Relaxed surfaces of Sc2Fe3Al (R-3m)

Miller indices refer to the conventional cell with roughly a = 5.1 Å, c = 12.3 Å. A slab's termination, or an adsorbate's site, needn't be the most stable one. Unless it was free, the lattice is the bulk crystal's, which may come from another functional.

A (0001) slab (8 Al, 24 Fe and 16 Sc atoms), relaxed in r2SCAN:
48
Lattice="5.0635 0 0 0 8.7703 0 0 0 31.4645" pbc="T T F"
Al 0 5.891 7.502
Sc 0 0.089 8.093
Sc 2.532 4.282 8.054
Fe 2.532 0.032 9.546
Fe 0 4.398 9.509
Fe 1.242 6.563 9.539
Fe 3.822 6.563 9.539
Fe 1.286 2.164 9.56
Fe 3.777 2.164 9.56
Sc 0 0.015 11.048
Sc 2.532 4.375 11.032
Al 0 2.932 11.603
Al 2.532 7.31 11.595
Sc 2.532 1.465 12.148
Sc 0 5.852 12.138
Fe 0 1.466 13.666
Fe 1.267 3.658 13.662
Fe 3.796 3.658 13.662
Fe 2.532 5.847 13.659
Fe 1.269 8.04 13.664
Fe 3.795 8.04 13.664
Sc 2.532 1.464 15.174
Sc 0 5.846 15.17
Al 2.532 4.388 15.732
Al 0 8.767 15.733
Sc 0 2.921 16.29
Sc 2.532 7.309 16.294
Fe 1.265 0.727 17.803
Fe 3.799 0.727 17.803
Fe 2.532 2.919 17.798
Fe 1.263 5.115 17.8
Fe 3.8 5.115 17.8
Fe 0 7.308 17.806
Sc 0 2.92 19.317
Sc 2.532 7.303 19.326
Al 2.532 1.453 19.861
Al 0 5.846 19.869
Sc 0 0.01 20.432
Sc 2.532 4.37 20.417
Fe 1.245 2.222 21.905
Fe 3.818 2.222 21.905
Fe 0 4.353 21.919
Fe 1.29 6.592 21.926
Fe 3.773 6.592 21.926
Fe 2.532 8.758 21.956
Sc 0 0.103 23.411
Sc 2.532 4.296 23.371
Al 2.532 7.264 23.962

A (0001) slab (4 Al, 12 Fe and 8 Sc atoms, net moment 0.9 μB), relaxed in r2SCAN with the first 10 atoms held:
24
Lattice="5.0635 0 0 -2.5318 4.3851 0 0 0 30.906" pbc="T T F"
Sc 2.532 1.462 12.15
Fe 0 1.462 13.662
Fe -1.266 3.654 13.662
Fe 1.266 3.654 13.662
Sc 2.532 1.462 15.174
Al 0 0 15.732
Sc 0 2.923 16.291
Fe 1.266 0.731 17.803
Fe 3.798 0.731 17.803
Fe 2.532 2.923 17.803
Al 2.532 1.462 7.541
Sc 0 0 8.011
Fe 2.532 0.023 9.555
Fe 1.286 2.181 9.555
Fe 3.778 2.181 9.555
Sc 0 0 11.019
Al 0 2.923 11.601
Sc 0 2.923 19.318
Al 2.532 1.462 19.868
Sc 0 0 20.413
Fe -1.234 2.211 21.931
Fe 1.234 2.211 21.931
Fe 0 4.348 21.931
Sc 0 0 23.342

A (10-11) slab (6 Al, 18 Fe and 12 Sc atoms), relaxed in r2SCAN:
36
Lattice="5.0635 0 0 0 8.783 0 0 0 27.3053" pbc="T T F"
Fe 2.532 2.704 7.583
Sc 0 4.263 8.038
Sc 2.532 8.732 8.09
Fe 1.259 2.169 9.479
Fe 3.805 2.169 9.479
Al 2.532 4.405 9.465
Al 0 8.754 9.501
Fe 1.271 6.586 9.637
Fe 3.792 6.586 9.637
Sc 2.532 0.046 11.076
Sc 0 4.436 11.058
Fe 0 1.475 11.586
Fe 2.532 5.857 11.59
Sc 2.532 2.9 12.068
Sc 0 7.301 12.093
Fe 1.266 0.743 13.639
Fe 3.798 0.743 13.639
Al 0 2.932 13.652
Fe 1.266 5.121 13.665
Fe 3.798 5.121 13.665
Al 2.532 7.324 13.652
Sc 2.532 2.965 15.237
Sc 0 7.346 15.211
Fe 2.532 0.007 15.714
Fe 0 4.389 15.719
Sc 0 1.428 16.247
Sc 2.532 5.819 16.228
Fe 1.271 8.062 17.667
Fe 3.792 8.062 17.667
Al 2.532 1.46 17.84
Fe 1.259 3.695 17.825
Fe 3.804 3.695 17.825
Al 0 5.893 17.804
Sc 2.532 5.916 19.214
Sc 0 1.603 19.266
Fe 2.532 3.161 19.722

A (01-15) slab (10 Al, 30 Fe and 20 Sc atoms), relaxed in r2SCAN:
60
Lattice="5.0635 0 0 0 16.8005 0 0 0 25.7088" pbc="T T F"
Fe 2.532 13.87 7.642
Sc 2.532 1.325 8.278
Sc 0 9.827 8.28
Al 0 2.997 8.49
Al 2.532 11.473 8.464
Fe 1.241 7.32 8.619
Fe 3.823 7.32 8.619
Fe 1.319 15.627 8.687
Fe 3.744 15.627 8.687
Sc 2.532 4.569 8.783
Sc 0 13.075 8.762
Fe 2.532 9.154 9.589
Fe 0 0.737 9.686
Sc 0 5.31 10.48
Sc 2.532 13.709 10.46
Fe 1.253 11.066 10.641
Fe 3.81 11.066 10.641
Fe 1.272 2.666 10.652
Fe 3.791 2.666 10.652
Al 2.532 6.862 10.708
Al 0 15.259 10.764
Sc 0 8.423 10.945
Sc 2.532 0.001 10.983
Fe 2.532 4.568 11.704
Fe 0 12.96 11.773
Sc 0 0.749 12.622
Sc 2.532 9.143 12.615
Fe 1.264 6.481 12.827
Fe 3.799 6.481 12.827
Al 2.532 2.276 12.854
Al 0 10.676 12.854
Fe 1.264 14.871 12.882
Fe 3.799 14.871 12.882
Sc 0 3.803 13.086
Sc 2.532 12.21 13.093
Fe 0 8.392 13.935
Fe 2.532 16.785 14.004
Sc 2.532 4.55 14.726
Sc 0 12.93 14.763
Al 0 6.093 14.944
Al 2.532 14.491 15.001
Fe 1.272 1.886 15.057
Fe 3.791 1.886 15.057
Fe 1.253 10.286 15.067
Fe 3.81 10.286 15.067
Sc 2.532 7.644 15.249
Sc 0 16.042 15.228
Fe 0 3.815 16.023
Fe 2.532 12.198 16.12
Sc 0 8.278 16.946
Sc 2.532 16.783 16.926
Fe 1.319 5.725 17.021
Fe 3.744 5.725 17.021
Fe 1.241 14.032 17.089
Fe 3.823 14.032 17.089
Al 0 1.555 17.218
Al 2.532 9.88 17.244
Sc 2.532 3.227 17.431
Sc 0 11.525 17.428
Fe 2.532 7.482 18.066

A (01-12) slab (6 Al, 18 Fe and 12 Sc atoms), relaxed in r2SCAN:
36
Lattice="5.0635 0 0 0 10.1381 0 0 0 25.6472" pbc="T T F"
Fe 1.169 3.853 7.631
Fe 3.894 3.853 7.631
Sc 0 6.253 8.321
Sc 0 1.273 8.382
Al 2.532 2.495 9.234
Fe 2.532 5.073 9.231
Al 2.532 7.623 9.201
Fe 2.532 10.119 9.424
Sc 0 3.831 10.149
Sc 0 8.854 10.21
Fe 1.243 1.25 11.007
Fe 3.82 1.25 11.007
Fe 1.261 6.339 11.008
Fe 3.803 6.339 11.008
Sc 2.532 3.772 11.943
Sc 2.532 8.81 11.964
Fe 0 2.527 12.814
Al 0 5.058 12.823
Fe 0 7.589 12.833
Al 0 10.127 12.823
Sc 2.532 1.306 13.683
Sc 2.532 6.343 13.703
Fe 1.261 3.777 14.639
Fe 3.803 3.777 14.639
Fe 1.243 8.866 14.639
Fe 3.82 8.866 14.639
Sc 0 1.262 15.438
Sc 0 6.285 15.497
Fe 2.532 10.136 16.222
Al 2.532 2.493 16.446
Fe 2.532 5.043 16.415
Al 2.532 7.621 16.413
Sc 0 3.864 17.326
Sc 0 8.842 17.266
Fe 1.169 6.264 18.016
Fe 3.894 6.264 18.016

A (11-23) slab (10 Al, 30 Fe and 20 Sc atoms), relaxed in r2SCAN:
60
Lattice="8.7703 0 0 2.9234 9.7075 0 0 0 25.7003" pbc="T T F"
Fe 4.416 7.828 7.67
Sc 8.779 9.192 8.239
Sc 7.374 4.441 8.284
Al 8.758 0.016 8.468
Al 1.464 4.864 8.518
Fe 5.159 2.317 8.597
Fe 6.532 7.25 8.616
Fe 9.439 2.481 8.727
Fe 2.229 7.287 8.665
Sc 2.881 0.439 8.77
Sc 4.375 5.355 8.825
Fe 7.288 1.737 9.578
Fe 8.765 6.613 9.625
Sc 2.924 3.07 10.438
Sc 4.388 7.931 10.423
Fe 5.102 1.081 10.622
Fe 0.762 1.091 10.669
Al 5.859 3.535 10.68
Fe 2.209 5.946 10.692
Fe 6.605 5.932 10.669
Al 7.31 8.393 10.694
Sc 10.225 8.848 10.947
Sc 8.78 4.011 10.977
Fe 2.923 0.45 11.761
Fe 4.397 5.29 11.778
Sc 7.299 1.729 12.547
Sc 8.77 6.591 12.557
Al 2.923 7.066 12.85
Fe 3.649 9.498 12.841
Fe 8.041 9.496 12.847
Al 1.462 2.212 12.85
Fe 2.198 4.634 12.859
Fe 6.576 4.636 12.853
Sc 5.847 7.542 13.143
Sc 4.394 2.696 13.153
Fe 8.771 3.975 13.939
Fe 10.22 8.842 13.922
Sc 2.914 0.414 14.723
Sc 4.392 5.284 14.753
Al 5.835 0.89 15.02
Fe 2.161 3.334 15.031
Al 7.307 5.739 15.006
Fe 3.638 8.186 15.008
Fe 8.012 8.2 15.031
Fe 6.592 3.344 15.078
Sc 8.77 1.355 15.262
Sc 10.229 6.202 15.277
Fe 4.406 2.688 16.122
Fe 5.852 7.519 16.075
Sc 8.813 3.987 16.93
Sc 10.242 8.778 16.875
Fe 2.255 1.944 16.974
Fe 3.617 6.846 17.035
Fe 6.535 2.108 17.103
Fe 8.085 6.882 17.084
Al 2.936 4.409 17.232
Al 4.383 9.268 17.182
Sc 7.243 9.692 17.416
Sc 5.838 4.941 17.461
Fe 10.201 6.305 18.03

A (11-20) slab (10 Al, 30 Fe and 20 Sc atoms), relaxed in r2SCAN with the first 24 atoms held:
60
Lattice="8.7703 0 0 2.9234 8.2822 0 0 0 26.2929" pbc="T T F"
Al 0 0 11.248
Sc 2.923 0.558 11.248
Fe 7.309 2.071 11.248
Sc 2.923 3.583 11.248
Al 5.847 4.141 11.248
Sc 8.77 4.7 11.248
Fe 4.385 6.212 11.248
Sc 8.77 7.724 11.248
Fe 0.731 2.071 12.514
Fe 5.116 2.071 12.514
Fe 2.193 6.212 12.514
Fe 6.578 6.212 12.514
Al 4.385 0 13.779
Sc 7.309 0.558 13.779
Fe 2.923 2.071 13.779
Sc 7.309 3.583 13.779
Al 1.462 4.141 13.779
Sc 4.385 4.7 13.779
Fe 8.77 6.212 13.779
Sc 4.385 7.724 13.779
Fe 0.731 2.071 15.045
Fe 5.116 2.071 15.045
Fe 2.193 6.212 15.045
Fe 6.578 6.212 15.045
Fe 0.757 1.94 7.62
Fe 5.09 2.201 7.62
Fe 6.604 6.081 7.62
Fe 10.937 6.342 7.62
Al 4.385 0 8.653
Sc 7.269 0.537 8.718
Sc 7.348 3.605 8.718
Al 1.462 4.141 8.653
Sc 4.345 4.678 8.718
Sc 4.425 7.746 8.718
Fe 2.923 2.071 8.814
Fe 8.77 6.212 8.814
Fe 5.122 2.084 9.951
Fe 9.495 2.057 9.951
Fe 2.199 6.225 9.951
Fe 6.571 6.198 9.951
Al 0 0 16.293
Sc 2.929 0.568 16.289
Sc 2.918 3.573 16.289
Al 5.847 4.141 16.293
Sc 8.776 4.71 16.289
Sc 8.764 7.714 16.289
Fe 7.309 2.071 16.351
Fe 4.385 6.212 16.351
Fe 5.135 2.07 17.568
Fe 9.482 2.071 17.568
Fe 2.212 6.211 17.568
Fe 6.558 6.212 17.568
Fe 2.923 2.071 18.596
Fe 8.77 6.212 18.596
Sc 7.245 0.478 18.715
Sc 7.372 3.663 18.715
Sc 4.322 4.62 18.715
Sc 4.449 7.804 18.715
Al 4.385 0 18.841
Al 1.462 4.141 18.841

A (10-17) slab (14 Al, 42 Fe and 28 Sc atoms), relaxed in r2SCAN:
84
Lattice="5.0635 0 0 0 22.0765 0 0 0 26.4159" pbc="T T F"
Fe 2.532 18.34 7.523
Sc 0 2.848 7.767
Sc 2.532 14.057 7.818
Al 2.532 11.1 8.314
Al 0 22.003 8.264
Fe 1.274 5.335 8.367
Fe 3.79 5.335 8.367
Fe 1.277 16.469 8.471
Fe 3.787 16.469 8.471
Sc 0 19.023 8.804
Sc 2.532 8.111 8.894
Fe 2.532 3.472 9.099
Fe 0 14.565 9.204
Sc 2.532 20.931 9.276
Sc 0 10.088 9.359
Al 0 7.004 9.826
Fe 1.236 1.409 9.9
Fe 3.827 1.409 9.9
Fe 1.296 12.53 9.992
Fe 3.768 12.53 9.992
Al 2.532 18.014 10.002
Sc 0 4.02 10.503
Sc 2.532 15.08 10.615
Fe 2.532 10.487 10.742
Fe 0 21.452 10.703
Sc 2.532 5.822 10.924
Sc 0 16.865 11.054
Al 2.532 2.866 11.524
Fe 1.272 8.455 11.465
Fe 3.792 8.455 11.465
Fe 1.261 19.466 11.559
Fe 3.803 19.466 11.559
Al 0 13.942 11.652
Sc 2.532 22.036 12.104
Sc 0 11.047 12.181
Fe 0 6.423 12.319
Fe 2.532 17.463 12.458
Sc 0 1.726 12.581
Sc 2.532 12.784 12.69
Fe 1.268 4.358 13.137
Fe 3.795 4.358 13.137
Al 2.532 9.882 13.208
Al 0 20.92 13.207
Fe 1.268 15.405 13.278
Fe 3.795 15.405 13.278
Sc 2.532 6.979 13.725
Sc 0 18.038 13.834
Fe 2.532 2.3 13.957
Fe 0 13.34 14.097
Sc 0 8.716 14.235
Sc 2.532 19.804 14.311
Al 0 5.821 14.764
Fe 1.261 0.297 14.855
Fe 3.803 0.297 14.855
Al 2.532 16.897 14.891
Fe 1.271 11.309 14.951
Fe 3.792 11.309 14.951
Sc 0 2.897 15.361
Sc 2.532 13.941 15.491
Fe 2.532 9.276 15.674
Fe 0 20.388 15.711
Sc 2.532 4.683 15.8
Sc 0 15.743 15.913
Al 2.532 1.748 16.412
Fe 1.295 7.233 16.424
Fe 3.768 7.233 16.424
Fe 1.236 18.354 16.515
Fe 3.827 18.354 16.515
Al 0 12.759 16.59
Sc 0 9.674 17.057
Sc 2.532 20.908 17.139
Fe 0 5.198 17.212
Fe 2.532 16.291 17.316
Sc 2.532 11.651 17.522
Sc 0 0.74 17.61
Fe 1.277 3.293 17.944
Fe 3.787 3.293 17.944
Fe 1.274 14.428 18.048
Fe 3.79 14.428 18.048
Al 2.532 8.662 18.102
Al 0 19.837 18.15
Sc 2.532 5.705 18.598
Sc 0 16.915 18.648
Fe 2.532 1.42 18.892

A (02-21) slab (12 Al, 36 Fe and 24 Sc atoms), relaxed in r2SCAN:
72
Lattice="8.783 0 0 -2.9192 9.6972 0 0 0 27.8552" pbc="T T F"
Al 5.833 9.691 7.5
Sc 2.882 3.485 8.309
Sc 1.47 8.399 8.268
Fe 2.08 0.63 8.68
Fe 6.637 0.631 8.704
Fe 5.887 3.102 8.686
Fe 0.667 5.487 8.693
Fe 5.171 5.511 8.683
Fe 4.427 7.987 8.697
Sc -0.046 2.639 8.787
Sc -1.471 7.487 8.781
Al 4.372 1.311 9.565
Al 2.921 6.169 9.566
Sc 5.834 9.687 10.447
Sc 7.295 4.84 10.455
Fe 1.475 4.386 10.642
Fe 0.731 6.859 10.638
Fe 2.197 2 10.655
Fe 6.599 1.996 10.692
Fe 5.155 6.829 10.682
Fe 0.017 9.239 10.654
Sc 4.412 3.973 10.946
Sc 2.961 8.821 10.949
Al 0.007 2.645 11.778
Al -1.452 7.496 11.774
Sc 4.35 1.311 12.581
Sc 2.889 6.157 12.579
Fe 2.202 3.303 12.834
Fe 0.741 8.159 12.835
Fe 7.316 0.889 12.878
Fe 6.593 3.3 12.873
Fe 5.859 5.737 12.871
Fe 5.132 8.144 12.876
Sc 1.498 0.451 13.119
Sc 0.041 5.3 13.113
Al 4.392 3.966 13.928
Al 2.932 8.815 13.927
Sc -0.041 2.632 14.742
Sc -1.498 7.481 14.736
Fe 2.924 2.195 14.984
Fe 2.191 4.633 14.982
Fe 6.581 4.629 15.021
Fe 1.467 7.043 14.976
Fe 0.732 9.486 14.979
Fe 5.123 9.47 15.02
Sc 5.894 1.776 15.276
Sc 4.433 6.622 15.274
Al 1.452 0.437 16.081
Al -0.007 5.287 16.077
Sc 4.371 3.959 16.909
Sc 2.903 8.809 16.906
Fe 3.628 1.103 17.173
Fe 8.051 1.074 17.217
Fe 7.308 3.547 17.213
Fe 2.184 5.936 17.163
Fe 6.586 5.932 17.2
Fe 5.847 8.391 17.201
Sc 1.488 3.092 17.4
Sc 0.03 7.942 17.408
Al 5.862 1.763 18.289
Al 4.411 6.621 18.29
Sc 1.471 0.445 19.074
Sc 0.046 5.294 19.068
Fe -0.667 2.446 19.162
Fe 3.611 2.42 19.172
Fe 2.896 4.83 19.169
Fe -2.08 7.302 19.175
Fe 2.146 7.302 19.151
Fe 1.437 9.642 19.158
Sc 5.902 4.447 19.545
Sc 4.392 9.23 19.587
Al 0.031 7.938 20.355

A (21-31) slab (14 Al, 42 Fe and 28 Sc atoms), relaxed in r2SCAN:
84
Lattice="10.1381 0 0 -2.5511 11.0414 0 0 0 26.4001" pbc="T T F"
Fe 1.194 6.056 7.62
Sc 1.332 1.391 7.814
Sc 6.449 1.397 7.82
Al 2.579 4.002 8.214
Al 7.632 4.029 8.262
Fe 0.037 4.038 8.425
Fe 3.898 9.508 8.443
Fe 5.12 3.968 8.486
Fe -1.156 9.5 8.455
Sc -1.266 6.636 8.869
Sc 3.772 6.651 8.851
Fe 3.798 2.04 9.18
Fe 8.873 2.048 9.198
Sc 1.293 8.457 9.251
Sc 6.343 8.493 9.268
Fe 2.498 0.022 9.931
Al 5.042 0.005 9.914
Fe 7.582 0.007 9.923
Fe 1.272 5.532 9.888
Fe 6.352 5.509 9.912
Al 7.563 11.036 9.922
Sc 1.228 2.631 10.536
Sc 6.299 2.629 10.548
Fe -1.304 8.994 10.728
Fe 3.77 8.998 10.723
Sc 3.825 4.342 10.924
Sc 8.896 4.349 10.941
Al -0.001 6.985 11.54
Fe 2.532 6.972 11.545
Al 5.061 6.984 11.521
Fe 7.599 6.97 11.523
Fe 3.783 1.451 11.57
Fe 8.856 1.451 11.573
Sc 1.213 9.602 12.174
Sc 6.285 9.607 12.183
Fe 6.34 4.95 12.358
Fe 1.273 4.952 12.376
Sc 1.284 0.264 12.586
Sc 6.347 0.261 12.579
Fe -0.006 2.904 13.202
Al 2.528 2.906 13.199
Fe 5.063 2.909 13.196
Al 7.598 2.906 13.199
Fe -1.288 8.427 13.203
Fe 3.794 8.427 13.196
Sc 3.773 5.549 13.812
Sc 8.848 5.552 13.819
Fe 3.784 0.861 14.022
Fe 8.855 0.863 14.04
Sc 6.359 7.247 14.215
Sc 1.293 7.252 14.225
Fe 1.274 4.362 14.828
Fe 6.339 4.362 14.825
Fe -0.026 9.882 14.853
Al 2.507 9.869 14.858
Fe 5.045 9.884 14.875
Al 7.583 9.871 14.877
Sc 1.232 1.471 15.475
Sc 6.3 1.464 15.457
Fe -1.264 7.857 15.675
Fe 3.81 7.86 15.671
Sc 3.829 3.182 15.862
Sc 8.897 3.184 15.85
Fe 3.785 0.281 16.511
Fe 8.844 0.304 16.486
Al 0.015 5.807 16.484
Fe 2.559 5.791 16.467
Al 5.081 5.818 16.476
Fe 7.613 5.806 16.476
Sc 1.213 8.396 17.148
Sc 6.301 8.361 17.13
Fe 1.259 3.772 17.219
Fe 6.322 3.765 17.2
Sc -1.266 10.203 17.548
Sc 3.772 10.219 17.529
Fe -0.063 1.845 17.912
Fe 3.662 7.354 17.943
Fe 5.02 1.775 17.973
Fe -1.392 7.346 17.955
Al 7.563 1.784 18.137
Al 2.478 1.811 18.184
Sc 3.725 4.422 18.584
Sc 8.747 4.415 18.579
Fe 1.312 10.798 18.778
